Relaxed surfaces of HfAgCu4 (F-43m)

Miller indices refer to the conventional cell with roughly a = 6.9 Å. A slab's termination, or an adsorbate's site, needn't be the most stable one. Unless it was free, the lattice is the bulk crystal's, which may come from another functional.

A (111) slab (4 Ag, 16 Cu and 4 Hf atoms), relaxed in r2SCAN with the first 8 atoms held:
24
Lattice="4.8808 0 0 -2.4404 4.2269 0 0 0 29.4478" pbc="T T F"
Cu 2.44 1.409 11.979
Hf 0 2.818 12.481
Cu 1.217 0.702 13.977
Cu 3.664 0.702 13.977
Cu 2.44 2.822 13.977
Ag 0 2.818 15.47
Cu 0 0 15.964
Hf 2.44 1.409 16.467
Ag 2.44 1.409 7.676
Cu 0 2.818 7.934
Hf 0 0 8.574
Cu -1.214 2.117 9.99
Cu 1.214 2.117 9.99
Cu 0 4.22 9.99
Ag 0 0 11.488
Cu 0 1.413 17.968
Cu -1.217 3.521 17.968
Cu 1.217 3.521 17.968
Ag 2.44 1.409 19.411
Cu 0 2.818 19.951
Hf 0 0 20.44
Cu 2.44 0.013 21.915
Cu 1.232 2.107 21.915
Cu 3.649 2.107 21.915

A (111) slab (8 Ag, 32 Cu and 8 Hf atoms), relaxed in r2SCAN with the first 22 atoms held:
48
Lattice="4.8808 0 0 0 8.4538 0 0 0 30.9407" pbc="T T F"
Cu 2.44 1.409 11.979
Cu 0 5.636 11.979
Hf 0 2.818 12.481
Hf 2.44 7.045 12.481
Cu 1.217 0.702 13.977
Cu 3.664 0.702 13.977
Cu 2.44 2.822 13.977
Cu 1.224 4.929 13.977
Cu 3.657 4.929 13.977
Cu 0 7.049 13.977
Ag 0 2.818 15.47
Ag 2.44 7.045 15.47
Cu 0 0 15.964
Cu 2.44 4.227 15.964
Hf 2.44 1.409 16.467
Hf 0 5.636 16.467
Cu 0 1.413 17.963
Cu 1.217 3.52 17.963
Cu 3.664 3.52 17.963
Cu 2.44 5.64 17.963
Cu 1.224 7.747 17.963
Cu 3.657 7.747 17.963
Ag 2.44 1.415 7.668
Cu 0 2.722 7.944
Cu 2.44 7.136 7.962
Hf 0 0.026 8.604
Hf 2.44 4.195 8.646
Cu 0 4.241 9.923
Cu 1.208 6.318 9.919
Cu 3.673 6.318 9.919
Cu 1.216 2.121 10.004
Cu 3.664 2.121 10.004
Cu 2.44 8.433 10.026
Ag 2.44 4.235 11.496
Ag 0 8.444 11.491
Ag 2.44 1.41 19.429
Ag 0 5.636 19.42
Cu 0 2.814 19.944
Cu 2.44 7.048 19.953
Hf 0 0.003 20.395
Hf 2.44 4.224 20.439
Cu 1.234 2.126 21.939
Cu 3.647 2.126 21.939
Cu 0 4.241 21.908
Cu 1.213 6.321 21.934
Cu 3.668 6.321 21.934
Cu 2.44 0.015 21.959
Ag 0 0.002 23.185

A (100) slab (10 Ag, 40 Cu and 10 Hf atoms), relaxed in r2SCAN:
60
Lattice="6.9025 0 0 0 6.9025 0 0 0 32.2563" pbc="T T F"
Ag 5.177 1.726 7.718
Cu 2.617 0.941 8.364
Cu 0.834 2.51 8.364
Cu 5.961 4.285 8.364
Cu 4.393 6.068 8.364
Hf 3.424 3.478 9.318
Hf 0.027 6.876 9.318
Cu 0.875 4.327 9.994
Cu 2.576 6.027 9.994
Cu 4.295 0.843 10.114
Cu 6.059 2.608 10.114
Ag 1.726 1.726 10.986
Ag 5.177 5.177 10.987
Cu 6.047 0.855 11.812
Cu 4.307 2.596 11.812
Cu 2.584 4.319 11.803
Cu 0.868 6.035 11.803
Hf 3.452 0.001 12.702
Hf 6.901 3.45 12.702
Cu 0.859 0.854 13.543
Cu 2.592 2.597 13.543
Cu 4.305 4.311 13.543
Cu 6.049 6.043 13.543
Ag 5.177 1.726 14.392
Ag 1.726 5.177 14.393
Cu 2.592 0.862 15.27
Cu 0.859 2.59 15.27
Cu 6.041 4.311 15.27
Cu 4.313 6.043 15.27
Hf 0.002 0 16.128
Hf 3.45 3.451 16.128
Cu 4.313 0.86 16.987
Cu 6.041 2.592 16.987
Cu 0.859 4.313 16.987
Cu 2.592 6.041 16.987
Ag 1.726 1.726 17.864
Ag 5.177 5.177 17.864
Cu 6.049 0.86 18.713
Cu 4.305 2.592 18.713
Cu 2.592 4.305 18.714
Cu 0.859 6.049 18.714
Hf 6.901 3.452 19.555
Hf 3.452 6.902 19.555
Cu 4.307 4.306 20.445
Cu 6.047 6.047 20.445
Cu 0.868 0.867 20.453
Cu 2.584 2.584 20.453
Ag 5.177 1.726 21.27
Ag 1.726 5.177 21.27
Cu 6.059 4.295 22.142
Cu 4.295 6.059 22.142
Cu 2.576 0.876 22.263
Cu 0.875 2.575 22.263
Hf 0.027 0.026 22.938
Hf 3.424 3.425 22.938
Cu 4.393 0.834 23.893
Cu 5.961 2.617 23.893
Cu 0.834 4.392 23.893
Cu 2.617 5.961 23.893
Ag 5.177 5.177 24.539

A (311) slab (5 Ag, 20 Cu and 5 Hf atoms), relaxed in r2SCAN with the first 11 atoms held:
30
Lattice="4.8808 0 0 -2.4404 8.0939 0 0 0 24.6263" pbc="T T F"
Cu 1.224 2.574 10.625
Cu 3.657 2.574 10.625
Cu 0 6.62 10.619
Ag 2.44 5.151 10.883
Cu 2.44 0.74 11.662
Hf 0 4.415 12.444
Cu 2.44 2.941 12.7
Cu -1.224 6.989 12.706
Cu 1.224 6.989 12.706
Ag 0 1.472 12.964
Cu 2.44 5.155 13.744
Cu 0 0.056 7.676
Cu 0 2.261 8.49
Hf 2.44 3.709 8.488
Cu -1.234 6.241 8.517
Cu 1.234 6.241 8.517
Ag 2.44 0.76 8.792
Cu 0 4.428 9.521
Hf 0 0.006 10.316
Hf 2.44 0.733 14.516
Cu 1.203 3.299 14.787
Cu 3.678 3.299 14.787
Cu 2.44 7.386 14.773
Ag 0 5.877 15.017
Cu 0 1.483 15.941
Hf 2.44 5.157 16.416
Cu 0 3.821 16.845
Cu -1.185 7.658 16.821
Cu 1.185 7.658 16.821
Ag 2.44 2.203 16.983

A (110) slab (5 Ag, 20 Cu and 5 Hf atoms), relaxed in r2SCAN with the first 12 atoms held:
30
Lattice="4.8808 0 0 0 6.9025 0 0 0 25.9856" pbc="T T F"
Hf 0 0 11.164
Ag 2.44 1.726 11.164
Cu 1.217 4.311 11.164
Cu 3.664 4.311 11.164
Cu 0 2.591 12.381
Cu 2.44 6.042 12.388
Cu 1.224 0.86 13.605
Cu 3.657 0.86 13.605
Hf 2.44 3.451 13.605
Ag 0 5.177 13.605
Cu 0 2.591 14.829
Cu 2.44 6.042 14.821
Cu 0 2.781 7.563
Cu 2.44 5.836 7.565
Cu 1.231 0.877 8.612
Cu 3.65 0.877 8.612
Ag 0 5.209 8.692
Hf 2.44 3.438 8.84
Cu 0 2.551 9.947
Cu 2.44 6.081 9.924
Ag 2.44 1.71 15.972
Cu 1.222 4.302 16.009
Cu 3.659 4.302 16.009
Hf 0 6.888 16.026
Cu 0 2.629 17.364
Cu 2.44 5.975 17.382
Hf 2.44 3.404 18.231
Ag 0 5.196 18.334
Cu 1.216 0.843 18.417
Cu 3.665 0.843 18.417

A (331) slab (7 Ag, 28 Cu and 7 Hf atoms), relaxed in r2SCAN with the first 16 atoms held:
42
Lattice="4.8808 0 0 2.4404 10.6375 0 0 0 25.8899" pbc="T T F"
Cu 2.44 0.002 11.257
Cu 3.664 5.316 11.262
Cu 6.097 5.316 11.262
Ag 2.44 2.799 11.855
Cu 2.44 7.282 12.056
Hf 4.881 1.12 12.251
Cu 4.881 3.921 12.84
Cu 3.657 9.235 12.845
Cu 6.105 9.235 12.845
Ag 4.881 6.718 13.438
Cu 2.44 0.563 13.639
Hf 2.44 5.039 13.834
Cu 1.224 2.517 14.429
Cu 3.657 2.517 14.429
Cu 2.44 7.84 14.424
Ag 0 0 15.022
Hf 2.44 10.612 7.835
Cu 4.881 2.883 8.117
Cu 3.667 8.135 8.173
Cu 6.094 8.135 8.173
Ag 4.881 5.594 8.742
Cu 4.881 10.111 8.815
Hf 2.44 3.908 9.175
Cu 2.44 6.636 9.575
Cu 1.24 1.414 9.664
Cu 3.641 1.414 9.664
Ag 2.44 9.518 10.376
Cu 4.881 3.356 10.483
Hf 4.881 7.804 10.666
Cu 4.881 4.498 15.226
Hf 4.881 8.95 15.368
Cu 2.44 1.113 16.001
Cu 3.659 6.433 16.062
Cu 6.103 6.433 16.062
Ag 2.44 3.961 16.623
Cu 2.44 8.456 16.822
Hf 4.881 2.218 16.889
Cu 4.881 4.877 17.58
Cu 3.657 10.405 17.628
Cu 6.105 10.405 17.628
Ag 4.881 7.913 17.981
Cu 2.44 1.855 18.267

A (211) slab (8 Ag, 32 Cu and 8 Hf atoms), relaxed in r2SCAN with the first 18 atoms held:
48
Lattice="4.8808 0 0 0 11.9555 0 0 0 25.5737" pbc="T T F"
Cu 1.217 10.46 11.029
Cu 3.664 10.46 11.029
Ag 0 0.996 11.731
Cu 2.44 2.489 11.727
Hf 0 3.985 11.731
Cu 0 8.473 11.731
Cu 1.224 6.474 12.438
Cu 3.657 6.474 12.438
Hf 2.44 0 13.14
Cu 2.44 4.488 13.14
Ag 2.44 8.967 13.14
Cu 0 10.46 13.136
Cu 1.217 2.489 13.847
Cu 3.664 2.489 13.847
Cu 0 0.503 14.549
Ag 0 4.981 14.549
Cu 2.44 6.474 14.545
Hf 0 7.97 14.549
Cu 0 2.418 7.496
Ag 2.44 1.089 7.661
Hf 2.44 3.99 7.738
Cu 2.44 8.496 7.688
Cu 1.236 6.463 8.178
Cu 3.645 6.463 8.178
Cu 0 4.497 8.819
Ag 0 8.98 8.922
Cu 2.44 10.534 8.854
Hf 0 0.015 8.985
Cu 1.208 2.512 9.65
Cu 3.672 2.512 9.65
Cu 2.44 0.505 10.346
Cu 0 6.467 10.296
Hf 2.44 7.969 10.281
Ag 2.44 4.983 10.38
Cu 1.235 10.455 15.253
Cu 3.646 10.455 15.253
Ag 2.44 1 15.927
Cu 0 2.51 15.932
Hf 2.44 4.019 15.934
Cu 2.44 8.464 16.038
Cu 1.204 6.461 16.68
Cu 3.677 6.461 16.68
Hf 0 0.041 17.182
Ag 0 9.006 17.236
Cu 0 4.469 17.363
Cu 2.44 10.606 17.365
Cu 1.253 2.441 17.979
Cu 3.627 2.441 17.979

A (210) slab (7 Ag, 28 Cu and 7 Hf atoms), relaxed in r2SCAN with the first 15 atoms held:
42
Lattice="6.9025 0 0 -3.4513 7.7173 0 0 0 25.4218" pbc="T T F"
Cu 0.86 3.472 10.969
Cu 2.591 7.328 10.974
Hf 0 6.174 11.359
Cu 4.311 1.159 11.748
Cu 2.591 5.02 11.743
Ag -1.726 3.859 12.13
Cu 2.591 2.698 12.517
Cu -2.591 6.559 12.513
Hf 0 1.543 12.902
Cu 2.591 0.389 13.287
Cu 0.86 4.246 13.291
Ag 1.726 6.946 13.674
Cu 4.311 1.928 14.056
Cu -0.86 5.784 14.061
Hf 3.451 4.63 14.446
Ag 5.122 2.349 7.71
Cu 2.628 1.23 7.957
Cu 4.15 4.947 7.962
Hf 0.073 0.016 8.487
Cu 0.896 2.706 8.623
Cu -0.882 6.59 8.619
Ag 1.699 5.392 9.083
Cu 4.363 0.309 9.328
Cu -0.833 4.272 9.384
Hf 3.421 3.081 9.892
Cu -0.856 1.948 10.211
Cu -2.577 5.783 10.205
Ag 1.731 0.775 10.657
Cu -0.864 3.457 14.808
Cu -2.627 7.325 14.841
Ag 1.728 2.303 15.127
Cu 0.872 5.018 15.585
Cu 6.004 1.126 15.682
Hf 3.441 0.012 15.924
Cu 2.567 6.561 16.442
Cu 4.352 2.731 16.465
Ag -1.765 5.401 16.723
Cu 0.932 0.331 17.152
Cu 2.594 4.236 17.159
Hf 0.057 3.059 17.288
Cu 2.537 1.914 17.804
Cu 0.664 5.739 17.839
